Relaxed structures from a DFT study of the Σ65 (970)[001] symmetric tilt grain boundary in bcc Ta

They can include metastable forms and reference structures, such as a clean host or a free molecule. Learned potentials proposed many of the starting structures, and made any amorphous part.

One form of the boundary (Ta112), relaxed in r2SCAN:
112
Lattice="3.3048 0 0 -1.6524 18.8404 0 0 0 32.7151" pbc="T T T"
Ta 1.345 14.885 0.048
Ta -0.248 17.162 0.281
Ta 3.048 0.642 0.444
Ta 1.31 3.013 0.616
Ta 2.754 5.35 1.228
Ta 1.025 7.624 1.418
Ta -0.634 9.929 1.555
Ta 1.088 12.297 1.657
Ta -0.178 14.664 2.512
Ta 1.538 16.942 2.661
Ta 1.523 0.411 2.755
Ta -0.213 2.794 2.814
Ta 0.943 5.19 3.722
Ta 2.527 7.476 3.819
Ta 0.86 9.787 3.851
Ta -0.789 12.185 3.866
Ta 0.034 0.367 5.045
Ta 1.689 2.765 5.031
Ta 0.048 16.896 5.078
Ta 1.769 14.611 5.175
Ta 2.349 9.831 6.142
Ta 0.613 12.214 6.083
Ta 0.712 7.522 6.236
Ta 2.3 5.244 6.385
Ta 0.261 2.877 7.239
Ta 1.845 0.509 7.342
Ta -1.454 17.044 7.479
Ta 0.275 14.77 7.669
Ta 2.136 12.433 8.281
Ta 0.569 10.062 8.452
Ta 2.231 7.742 8.616
Ta 0.519 5.465 8.848
Ta 2.009 3.14 9.438
Ta 0.296 0.783 9.657
Ta 0.295 17.305 9.838
Ta -1.308 15.02 10.082
Ta 0.447 12.701 10.517
Ta 2.154 10.357 10.767
Ta 0.508 8.031 10.952
Ta 2.12 5.736 11.236
Ta 0.376 3.414 11.693
Ta 1.987 1.088 11.976
Ta -1.317 17.602 12.167
Ta 0.377 15.29 12.44
Ta 2.102 12.97 12.814
Ta 0.491 10.658 13.087
Ta 2.144 8.333 13.278
Ta 0.45 6.006 13.562
Ta 2.011 3.685 14.018
Ta 0.318 1.389 14.302
Ta 0.324 17.904 14.487
Ta -1.273 15.559 14.738
Ta 0.482 13.241 15.172
Ta 2.183 10.956 15.416
Ta 0.531 8.637 15.597
Ta 2.122 6.28 15.816
Ta 0.307 3.955 16.406
Ta 1.9 1.679 16.638
Ta -1.395 18.198 16.802
Ta 0.342 15.827 16.973
Ta -1.101 13.491 17.585
Ta 0.628 11.216 17.775
Ta 2.286 8.912 17.913
Ta 0.565 6.543 18.015
Ta 1.831 4.177 18.869
Ta 0.115 1.899 19.018
Ta 0.13 18.429 19.112
Ta 1.866 16.046 19.171
Ta 0.71 13.65 20.079
Ta 2.442 6.655 20.224
Ta 0.792 9.053 20.209
Ta -0.874 11.365 20.176
Ta 1.604 1.945 21.436
Ta -0.037 16.076 21.388
Ta 1.619 18.473 21.403
Ta -0.116 4.23 21.532
Ta 1.04 6.626 22.441
Ta -0.696 9.009 22.499
Ta 0.941 11.319 22.593
Ta -0.648 13.597 22.743
Ta 1.391 15.963 23.597
Ta -0.192 18.332 23.699
Ta 3.106 1.796 23.837
Ta 1.377 4.07 24.027
Ta -0.484 6.407 24.639
Ta 1.083 8.778 24.81
Ta -0.578 11.099 24.974
Ta 1.133 13.375 25.206
Ta -0.357 15.7 25.796
Ta 1.357 18.057 26.014
Ta 1.357 1.536 26.195
Ta 2.96 3.821 26.44
Ta 1.205 6.139 26.874
Ta -0.502 8.483 27.125
Ta 1.144 10.81 27.31
Ta -0.467 13.105 27.594
Ta 1.276 15.427 28.05
Ta -0.334 17.753 28.334
Ta 2.97 1.238 28.524
Ta 1.276 3.55 28.798
Ta -0.45 5.87 29.172
Ta 1.161 8.182 29.445
Ta -0.492 10.508 29.635
Ta 1.203 12.834 29.919
Ta -0.359 15.156 30.376
Ta 1.334 17.451 30.659
Ta 1.328 0.937 30.845
Ta 2.926 3.281 31.095
Ta 1.171 5.599 31.529
Ta -0.531 7.885 31.774
Ta 1.122 10.204 31.955
Ta -0.469 12.56 32.174

One form of the boundary (Ta112), relaxed in r2SCAN:
112
Lattice="3.3048 0 0 -1.6524 18.8404 0 0 0 32.7281" pbc="T T T"
Ta 0.736 7.708 0.033
Ta 2.368 10.044 0.065
Ta 0.665 12.38 0.162
Ta -1.09 14.755 0.334
Ta 0.394 17.081 0.941
Ta 0.372 0.551 1.211
Ta 2.412 2.891 2.199
Ta 0.798 5.175 2.342
Ta 2.44 7.501 2.393
Ta 0.768 9.837 2.395
Ta -0.928 12.158 2.451
Ta 0.619 14.527 2.51
Ta 1.787 16.914 3.372
Ta 1.696 0.418 3.488
Ta 0.843 7.462 4.742
Ta -0.826 9.8 4.737
Ta 0.817 12.116 4.721
Ta -0.839 14.485 4.698
Ta 2.525 5.134 4.768
Ta 0.947 2.834 4.88
Ta 3.012 0.449 5.777
Ta -0.283 16.975 5.974
Ta 0.991 14.621 6.882
Ta -0.741 12.258 6.996
Ta 2.556 7.615 7.099
Ta 0.891 9.941 7.082
Ta 0.941 5.296 7.178
Ta 2.669 3.022 7.388
Ta 1.172 0.702 8.024
Ta 1.169 17.238 8.391
Ta -0.617 14.91 9.059
Ta 0.968 12.545 9.289
Ta -0.709 10.209 9.41
Ta 0.952 7.877 9.459
Ta 2.638 5.557 9.559
Ta 1.028 3.276 9.811
Ta 2.743 0.973 10.304
Ta -0.563 17.51 10.744
Ta 1.022 15.188 11.307
Ta -0.669 12.863 11.595
Ta 0.966 10.53 11.723
Ta -0.676 8.184 11.799
Ta 1.007 5.852 11.91
Ta 2.696 3.543 12.174
Ta 1.08 1.233 12.616
Ta 1.072 17.764 13.058
Ta -0.655 15.455 13.639
Ta 0.966 13.171 13.932
Ta -0.697 10.846 14.049
Ta 0.969 8.502 14.117
Ta 2.662 6.161 14.228
Ta 1.069 3.814 14.469
Ta 2.786 1.497 14.946
Ta -0.53 18.027 15.333
Ta 0.967 15.716 16.051
Ta -0.729 13.451 16.304
Ta -0.715 8.797 16.429
Ta 0.917 11.132 16.397
Ta 0.987 6.46 16.526
Ta 2.742 4.086 16.698
Ta 1.258 1.759 17.305
Ta 1.28 18.289 17.575
Ta -0.759 15.949 18.563
Ta 0.854 13.665 18.706
Ta 2.58 6.682 18.815
Ta 0.885 9.003 18.759
Ta -0.788 11.339 18.758
Ta 1.034 4.314 18.874
Ta -0.135 1.927 19.736
Ta -0.044 18.422 19.852
Ta 2.491 4.356 21.062
Ta 0.835 6.724 21.085
Ta 2.478 9.04 21.101
Ta 0.81 11.378 21.106
Ta -0.873 13.707 21.132
Ta 0.706 16.006 21.245
Ta -1.359 18.391 22.141
Ta 1.936 1.865 22.338
Ta 0.662 4.219 23.246
Ta 2.393 6.582 23.36
Ta 0.761 8.9 23.446
Ta -0.904 11.225 23.463
Ta 0.711 13.544 23.542
Ta -1.017 15.819 23.753
Ta 0.48 18.139 24.388
Ta 0.483 1.602 24.755
Ta 2.269 3.931 25.423
Ta 0.685 6.295 25.653
Ta 2.361 8.631 25.774
Ta 0.7 10.964 25.823
Ta -0.985 13.283 25.923
Ta 0.625 15.565 26.175
Ta -1.091 17.867 26.668
Ta 2.216 1.33 27.108
Ta 0.63 3.652 27.671
Ta 2.322 5.978 27.959
Ta 0.687 8.311 28.087
Ta 2.329 10.656 28.163
Ta 0.645 12.988 28.274
Ta -1.043 15.298 28.538
Ta 0.572 17.608 28.98
Ta 0.581 1.076 29.422
Ta 2.308 3.386 30.003
Ta 0.686 5.67 30.296
Ta 2.349 7.994 30.413
Ta 0.683 10.339 30.481
Ta -1.009 12.679 30.592
Ta 0.583 15.027 30.833
Ta -1.133 17.343 31.31
Ta 2.182 0.813 31.697
Ta 0.686 3.124 32.415
Ta 2.382 5.389 32.668

One form of the boundary (Ta106), relaxed in r2SCAN:
106
Lattice="3.3048 0 0 -1.6524 18.8404 0 0 0 30.9697" pbc="T T T"
Ta -1.088 15.476 0.198
Ta 0.559 17.748 0.491
Ta 0.543 1.186 0.958
Ta 2.187 3.473 1.247
Ta 0.535 5.775 1.466
Ta 2.193 8.128 1.714
Ta 0.526 10.536 1.991
Ta 2.145 12.882 2.319
Ta 0.485 15.176 2.572
Ta -1.142 17.476 2.85
Ta 2.23 0.919 3.346
Ta 0.607 3.182 3.624
Ta 2.262 5.482 3.778
Ta 0.593 7.835 3.96
Ta 2.181 10.242 4.178
Ta 0.403 12.588 4.676
Ta -1.284 14.867 4.934
Ta 0.423 17.2 5.13
Ta 0.627 0.674 5.8
Ta 2.343 2.932 6.026
Ta 0.704 5.232 6.11
Ta 2.336 7.565 6.225
Ta 0.597 9.96 6.319
Ta 1.874 12.347 7.117
Ta 0.171 14.621 7.297
Ta -1.426 16.977 7.372
Ta 2.4 0.525 8.356
Ta 0.797 2.793 8.447
Ta 2.46 5.104 8.465
Ta 0.808 7.435 8.479
Ta -0.855 9.841 8.484
Ta -0.087 16.956 9.632
Ta 1.565 14.581 9.658
Ta -0.147 12.303 9.78
Ta 2.588 7.495 10.73
Ta 1.026 9.891 10.66
Ta 0.908 5.162 10.82
Ta 2.562 2.858 10.877
Ta 0.972 0.594 11.056
Ta 1.293 17.102 11.879
Ta -0.311 14.764 12.012
Ta 1.295 12.491 12.254
Ta -0.53 10.136 12.804
Ta 1.036 7.73 12.997
Ta 2.66 5.38 13.162
Ta 1.011 3.081 13.294
Ta 2.707 0.827 13.554
Ta -0.485 17.38 14.125
Ta 1.204 15.061 14.371
Ta -0.464 12.768 14.628
Ta 1.132 10.424 14.979
Ta -0.555 8.017 15.248
Ta 1.089 5.664 15.48
Ta 2.74 3.365 15.683
Ta 1.093 1.093 15.976
Ta 1.11 17.654 16.443
Ta -0.535 15.368 16.732
Ta 1.117 13.065 16.951
Ta -0.541 10.712 17.199
Ta 1.126 8.304 17.476
Ta -0.493 5.959 17.804
Ta 1.167 3.664 18.057
Ta 2.794 1.364 18.334
Ta -0.578 17.921 18.831
Ta 1.046 15.658 19.109
Ta -0.609 13.359 19.263
Ta 1.06 11.006 19.445
Ta -0.528 8.598 19.663
Ta 1.249 6.253 20.161
Ta 2.936 3.973 20.419
Ta 1.23 1.64 20.615
Ta 1.026 18.166 21.284
Ta -0.69 15.908 21.511
Ta 0.948 13.608 21.595
Ta -0.683 11.275 21.709
Ta 1.056 8.881 21.804
Ta -0.221 6.493 22.602
Ta 1.482 4.22 22.782
Ta 3.078 1.863 22.857
Ta -0.748 18.316 23.841
Ta 0.855 16.048 23.932
Ta 2.508 8.999 23.969
Ta 0.844 11.406 23.964
Ta -0.808 13.737 23.95
Ta 1.74 1.885 25.117
Ta 0.088 4.259 25.143
Ta 1.8 6.537 25.265
Ta 0.626 8.95 26.145
Ta -0.936 11.345 26.215
Ta 0.744 13.679 26.305
Ta -0.91 15.983 26.362
Ta 0.681 18.246 26.541
Ta 0.36 1.739 27.364
Ta 1.964 4.077 27.497
Ta 0.357 6.349 27.739
Ta 2.183 8.704 28.289
Ta 0.616 11.111 28.482
Ta -1.008 13.46 28.647
Ta 0.642 15.759 28.779
Ta -1.055 18.014 29.039
Ta 2.138 1.46 29.61
Ta 0.449 3.779 29.856
Ta 2.117 6.072 30.113
Ta 0.52 8.416 30.464
Ta 2.208 10.823 30.733
Ta 0.563 13.177 30.965

One form of the boundary (Ta114), relaxed in r2SCAN:
114
Lattice="3.3048 0 0 -1.6524 18.8404 0 0 0 33.2888" pbc="T T T"
Ta 1.833 13.795 0.017
Ta 0.241 16.149 0.32
Ta -1.349 18.492 0.82
Ta 1.939 1.982 1.211
Ta 0.157 4.296 1.846
Ta 1.759 6.562 2.068
Ta 0.092 8.865 2.144
Ta 1.761 11.179 2.185
Ta 0.154 13.498 2.311
Ta 1.907 15.876 2.519
Ta 0.427 18.223 3.158
Ta 0.438 1.702 3.431
Ta 1.745 4.051 4.343
Ta 0.038 6.334 4.487
Ta 1.69 8.645 4.529
Ta 0.053 10.965 4.536
Ta 1.742 13.274 4.6
Ta 0.189 15.645 4.676
Ta -0.956 18.045 5.576
Ta 2.413 1.562 5.687
Ta 1.617 6.283 6.926
Ta -0.015 8.599 6.902
Ta 1.647 10.922 6.894
Ta -0.005 13.226 6.874
Ta 1.637 15.595 6.85
Ta -0.1 3.986 7.03
Ta 1.114 1.594 7.962
Ta 1.108 18.108 8.15
Ta -0.186 15.74 9.015
Ta 1.556 13.37 9.151
Ta -0.105 6.453 9.35
Ta 1.579 8.757 9.284
Ta -0.07 11.064 9.255
Ta 1.474 4.182 9.55
Ta 2.965 1.856 10.189
Ta -0.342 18.378 10.542
Ta 1.429 16.028 11.166
Ta -0.15 13.652 11.441
Ta 1.531 11.337 11.606
Ta -0.122 9.028 11.669
Ta 1.505 6.727 11.754
Ta -0.188 4.452 11.975
Ta 1.398 2.145 12.442
Ta 1.386 18.658 12.869
Ta -0.22 16.307 13.37
Ta 1.481 13.962 13.739
Ta 1.507 9.348 14.043
Ta -0.147 11.66 13.952
Ta -0.16 7.038 14.133
Ta 1.464 4.743 14.343
Ta 3.074 2.419 14.714
Ta 1.398 0.081 15.165
Ta 1.421 16.579 15.613
Ta -0.172 14.261 16.084
Ta 1.509 11.981 16.319
Ta -0.135 9.675 16.411
Ta 1.507 7.36 16.486
Ta -0.181 5.045 16.661
Ta 1.411 2.691 16.965
Ta 3.001 0.348 17.465
Ta -0.287 16.858 17.856
Ta 1.495 14.544 18.49
Ta -0.107 12.279 18.712
Ta -0.108 7.661 18.829
Ta 1.56 9.975 18.789
Ta 1.499 5.342 18.955
Ta -0.255 2.965 19.164
Ta 1.225 0.617 19.802
Ta 1.214 17.138 20.075
Ta -0.093 14.79 20.987
Ta 1.614 12.507 21.131
Ta -0.09 5.567 21.244
Ta 1.6 7.875 21.181
Ta -0.038 10.195 21.173
Ta 1.464 3.195 21.32
Ta 2.608 0.795 22.221
Ta -0.76 17.279 22.331
Ta 0.015 3.245 23.495
Ta 1.657 5.615 23.518
Ta 0.006 7.918 23.538
Ta 1.667 10.241 23.546
Ta 0.036 12.558 23.57
Ta 1.752 14.854 23.674
Ta 0.538 17.246 24.606
Ta 0.544 0.732 24.794
Ta 1.838 3.1 25.66
Ta 0.096 5.47 25.795
Ta 1.722 7.777 25.899
Ta 0.074 10.084 25.928
Ta 1.758 12.388 25.994
Ta 0.179 14.659 26.194
Ta -1.313 16.984 26.834
Ta 1.995 0.462 27.186
Ta 0.224 2.812 27.811
Ta 1.802 5.188 28.085
Ta 0.122 7.503 28.25
Ta 1.774 9.812 28.314
Ta 0.147 12.114 28.399
Ta 1.841 14.388 28.62
Ta 0.255 16.695 29.086
Ta 0.267 0.182 29.513
Ta 1.873 2.533 30.014
Ta 0.171 4.879 30.384
Ta 1.799 7.18 30.597
Ta 0.146 9.492 30.687
Ta 1.812 11.803 30.778
Ta 0.189 14.097 30.988
Ta -1.421 16.422 31.359
Ta 0.255 18.759 31.81
Ta 0.231 2.261 32.257
Ta 1.824 4.58 32.728
Ta 0.143 6.859 32.964
Ta 1.787 9.165 33.055
Ta 0.145 11.48 33.131

The cleaved cell (Ta112), relaxed in r2SCAN:
112
Lattice="3.3048 0 0 -1.6524 18.8404 0 0 0 45.7151" pbc="T T F"
Ta 2.048 2.449 6.984
Ta 0.397 0.239 7.142
Ta 0.4 16.765 7.432
Ta -1.249 14.498 7.702
Ta 0.404 12.195 7.965
Ta 2.056 9.904 8.23
Ta 0.4 7.599 8.433
Ta 2.048 5.303 8.674
Ta 0.395 2.894 9.043
Ta 2.049 0.569 9.361
Ta -1.252 17.075 9.654
Ta 0.403 14.758 9.93
Ta 2.058 12.441 10.196
Ta 0.406 10.121 10.455
Ta 2.053 7.789 10.672
Ta 0.394 5.494 10.945
Ta 2.041 3.173 11.357
Ta 0.39 0.848 11.689
Ta 0.395 17.365 11.954
Ta -1.248 15.025 12.237
Ta 0.414 12.697 12.515
Ta 2.07 10.38 12.775
Ta 0.41 8.058 13.009
Ta 2.047 5.738 13.298
Ta 0.375 3.428 13.674
Ta 2.02 1.127 13.993
Ta -1.276 17.636 14.255
Ta 0.401 15.291 14.539
Ta 2.086 12.97 14.855
Ta 0.449 10.666 15.108
Ta 2.094 8.341 15.33
Ta 0.407 6.002 15.606
Ta 1.997 3.688 16.043
Ta 0.319 1.403 16.33
Ta 0.331 17.921 16.562
Ta -1.269 15.561 16.814
Ta 0.47 13.24 17.224
Ta 2.164 10.956 17.452
Ta 0.507 8.645 17.646
Ta 2.096 6.282 17.861
Ta 0.289 3.959 18.445
Ta 1.886 1.686 18.684
Ta -1.406 18.207 18.869
Ta 0.336 15.828 19.045
Ta -1.111 13.489 19.64
Ta 0.619 11.219 19.828
Ta 2.276 8.913 19.965
Ta 0.549 6.548 20.062
Ta 1.81 4.182 20.915
Ta 0.096 1.906 21.071
Ta 1.857 16.046 21.236
Ta 0.116 18.433 21.17
Ta 0.695 13.651 22.133
Ta -0.886 11.367 22.231
Ta 2.433 6.658 22.267
Ta 0.781 9.055 22.261
Ta -0.046 16.078 23.448
Ta 1.593 1.947 23.484
Ta 1.607 18.475 23.454
Ta -0.131 4.231 23.582
Ta 1.031 6.626 24.479
Ta -0.71 9.012 24.545
Ta 0.923 11.326 24.644
Ta -0.668 13.602 24.8
Ta 1.376 15.968 25.653
Ta -0.203 18.333 25.75
Ta 3.098 1.798 25.887
Ta 1.367 4.069 26.075
Ta -0.49 6.408 26.67
Ta 1.072 8.787 26.846
Ta -0.593 11.106 27.031
Ta 1.116 13.379 27.27
Ta -0.383 15.703 27.855
Ta 1.334 18.065 28.069
Ta 1.338 1.536 28.263
Ta 2.948 3.82 28.491
Ta 1.209 6.141 28.902
Ta -0.495 8.501 29.153
Ta 1.146 10.823 29.385
Ta -0.481 13.108 29.672
Ta 1.233 15.423 30.109
Ta -0.385 17.761 30.386
Ta 2.928 1.246 30.607
Ta 1.26 3.549 30.86
Ta -0.425 5.871 31.176
Ta 1.202 8.216 31.46
Ta -0.459 10.547 31.723
Ta 1.202 12.849 32.041
Ta -0.432 15.158 32.417
Ta 1.237 17.478 32.706
Ta 1.244 0.96 32.94
Ta 2.893 3.276 33.2
Ta 1.231 5.605 33.478
Ta -0.431 7.945 33.761
Ta 1.216 10.269 34.026
Ta -0.437 12.593 34.359
Ta 1.221 14.914 34.77
Ta -0.426 17.209 35.043
Ta 2.884 0.7 35.26
Ta 1.232 3.02 35.519
Ta -0.423 5.338 35.785
Ta 1.226 7.655 36.061
Ta -0.43 9.989 36.354
Ta 1.221 12.314 36.672
Ta -0.43 14.724 37.041
Ta 1.226 17.019 37.282
Ta 1.229 0.484 37.485
Ta 2.882 2.775 37.75
Ta 1.229 5.078 38.013
Ta -0.426 7.345 38.284
Ta 1.223 9.659 38.573
Ta -0.43 11.87 38.731

The cleaved cell (Ta112), relaxed in r2SCAN:
112
Lattice="3.3048 0 0 -1.6524 18.8404 0 0 0 45.7151" pbc="T T F"
Ta -1.222 14.312 6.844
Ta 0.432 12.101 7.008
Ta 2.082 9.788 7.296
Ta 0.425 7.519 7.571
Ta 2.072 5.212 7.837
Ta 0.416 2.926 8.119
Ta 2.068 0.631 8.321
Ta -1.232 17.178 8.548
Ta 0.431 14.761 8.899
Ta 2.085 12.434 9.228
Ta 0.431 10.101 9.517
Ta 2.078 7.784 9.791
Ta 0.418 5.461 10.065
Ta 2.066 3.141 10.348
Ta 0.412 0.817 10.572
Ta 0.419 17.368 10.815
Ta -1.222 15.041 11.204
Ta 0.44 12.706 11.554
Ta 2.094 10.395 11.828
Ta 0.434 8.062 12.09
Ta 2.071 5.714 12.374
Ta 0.402 3.392 12.672
Ta 2.046 1.09 12.927
Ta -1.251 17.626 13.166
Ta 0.425 15.297 13.494
Ta 2.111 12.976 13.867
Ta 0.473 10.668 14.151
Ta 2.117 8.344 14.388
Ta 0.43 5.988 14.658
Ta 2.027 3.667 15.033
Ta 0.348 1.377 15.283
Ta 0.355 17.907 15.497
Ta -1.247 15.558 15.776
Ta 0.495 13.237 16.233
Ta 2.187 10.952 16.486
Ta 0.527 8.635 16.688
Ta 2.115 6.262 16.904
Ta 0.323 3.937 17.433
Ta 1.915 1.668 17.642
Ta -1.381 18.201 17.822
Ta 0.355 15.832 18.008
Ta -1.084 13.493 18.648
Ta 0.64 11.221 18.851
Ta 2.288 8.909 18.999
Ta 0.552 6.534 19.098
Ta 1.852 4.171 19.894
Ta 0.125 1.896 20.039
Ta 0.135 18.43 20.139
Ta 1.868 16.054 20.206
Ta 0.731 13.661 21.148
Ta -0.865 11.377 21.248
Ta 2.419 6.66 21.295
Ta 0.79 9.061 21.288
Ta -0.042 16.087 22.423
Ta 1.624 18.482 22.428
Ta 1.62 1.953 22.46
Ta -0.082 4.235 22.545
Ta 1.027 6.636 23.508
Ta -0.7 9.023 23.568
Ta 0.943 11.334 23.66
Ta -0.639 13.609 23.807
Ta 1.388 15.971 24.628
Ta -0.184 18.345 24.725
Ta 3.126 1.814 24.861
Ta 1.403 4.086 25.055
Ta -0.478 6.433 25.7
Ta 1.087 8.805 25.868
Ta -0.574 11.12 26.048
Ta 1.138 13.39 26.275
Ta -0.364 15.71 26.831
Ta 1.357 18.076 27.036
Ta 1.366 1.556 27.228
Ta -0.328 3.842 27.475
Ta 1.228 6.164 27.927
Ta -0.477 8.521 28.181
Ta 1.165 10.841 28.404
Ta -0.46 13.127 28.682
Ta 1.253 15.432 29.09
Ta -0.363 17.776 29.346
Ta 2.953 1.265 29.569
Ta 1.286 3.57 29.845
Ta -0.404 5.887 30.202
Ta 1.223 8.224 30.492
Ta -0.439 10.551 30.74
Ta 1.222 12.864 31.052
Ta -0.41 15.16 31.415
Ta 1.259 17.483 31.654
Ta 1.267 0.989 31.885
Ta 2.916 3.307 32.184
Ta 1.253 5.625 32.518
Ta -0.411 7.944 32.81
Ta 1.235 10.264 33.046
Ta -0.417 12.602 33.372
Ta 1.242 14.891 33.787
Ta -0.402 17.209 33.942
Ta 2.907 0.73 34.165
Ta 1.254 3.058 34.488
Ta -0.402 5.372 34.861
Ta 1.247 7.655 35.14
Ta -0.41 9.976 35.383
Ta 1.242 12.271 35.665
Ta -0.409 14.611 36.177
Ta 1.248 17.006 36.227
Ta 1.25 0.476 36.524
Ta 2.902 2.8 36.799
Ta 1.249 5.172 37.15
Ta -0.407 7.433 37.403
Ta 1.243 9.71 37.622
Ta -0.41 11.942 37.759
Ta -0.403 16.797 38.33
Ta 2.902 0.191 38.743
Ta 1.25 2.429 38.871
